Relaxed crystal structures

CrO2H (Pnnm), relaxed in PBE:
{"group": "Pnnm", "cell": {"a": 4.907, "b": 4.327, "c": 2.933}, "sites": [["Cr", "2a", 0, 0, 0], ["O", "4g", 0.3576, 0.2284, 0], ["H", "2d", 0.5, 0, 0]]}

CoO2H (Pnnm), relaxed in PBE:
{"group": "Pnnm", "cell": {"a": 4.677, "b": 4.157, "c": 2.874}, "sites": [["Co", "2a", 0, 0, 0], ["O", "4g", 0.3563, 0.2389, 0], ["H", "2d", 0.5, 0, 0]]}

CoMnO4H (P2/m), relaxed in PBE:
{"group": "P2/m", "cell": {"a": 4.683, "b": 2.851, "c": 4.187, "beta": 88.02}, "sites": [["Mn", "1a", 0, 0, 0], ["Co", "1h", 0.5, 0.5, 0.5], ["O", "2m", 0.3562, 0, 0.2455], ["O", "2n", 0.1632, 0.5, 0.7638], ["H", "1d", 0.5, 0, 0]]}

Ti3HC2O2 (P-3m1), relaxed in PBE:
{"group": "P-3m1", "cell": {"a": 3.043, "c": 9.579}, "sites": [["Ti", "1a", 0, 0, 0], ["C", "2d", "1/3", "2/3", 0.1332], ["Ti", "2d", "2/3", "1/3", 0.2566], ["O", "2c", 0, 0, 0.3739], ["H", "1b", 0, 0, 0.5]]}

V3O2N2H (P-6m2), relaxed in PBE:
{"group": "P-6m2", "cell": {"a": 2.772, "c": 10.029}, "sites": [["V", "1a", 0, 0, 0], ["N", "2h", "1/3", "2/3", 0.1298], ["V", "2g", 0, 0, 0.2624], ["O", "2i", "2/3", "1/3", 0.38], ["H", "1f", "2/3", "1/3", 0.5]]}

Ti3O2N2H (P-3m1), relaxed in PBE:
{"group": "P-3m1", "cell": {"a": 3.012, "c": 9.462}, "sites": [["Ti", "1a", 0, 0, 0], ["N", "2d", "1/3", "2/3", 0.1312], ["Ti", "2d", "2/3", "1/3", 0.2531], ["O", "2c", 0, 0, 0.3724], ["H", "1b", 0, 0, 0.5]]}

FeO2H (Pnnm), relaxed in PBE:
{"group": "Pnnm", "cell": {"a": 4.923, "b": 4.363, "c": 2.999}, "sites": [["Fe", "2a", 0, 0, 0], ["O", "4g", 0.3555, 0.2249, 0], ["H", "2d", 0.5, 0, 0]]}

V3HC2O2 (P-3m1), relaxed in PBE:
{"group": "P-3m1", "cell": {"a": 2.913, "c": 9.446}, "sites": [["V", "1a", 0, 0, 0], ["C", "2d", "1/3", "2/3", 0.1275], ["V", "2d", "2/3", "1/3", 0.2505], ["O", "2c", 0, 0, 0.3725], ["H", "1b", 0, 0, 0.5]]}

Cr3HC2O2 (P-6m2), relaxed in PBE:
{"group": "P-6m2", "cell": {"a": 2.759, "c": 9.867}, "sites": [["Cr", "1a", 0, 0, 0], ["C", "2h", "1/3", "2/3", 0.1278], ["Cr", "2g", 0, 0, 0.2612], ["O", "2i", "2/3", "1/3", 0.3781], ["H", "1f", "2/3", "1/3", 0.5]]}

V3HC2O2 (R-3m), relaxed in PBE:
{"group": "R-3m", "cell": {"a": 2.86, "c": 29.032}, "sites": [["V", "3a", 0, 0, 0], ["C", "6c", 0, 0, 0.3755], ["V", "6c", 0, 0, 0.2494], ["O", "6c", 0, 0, 0.4585], ["H", "3b", 0, 0, 0.5]]}
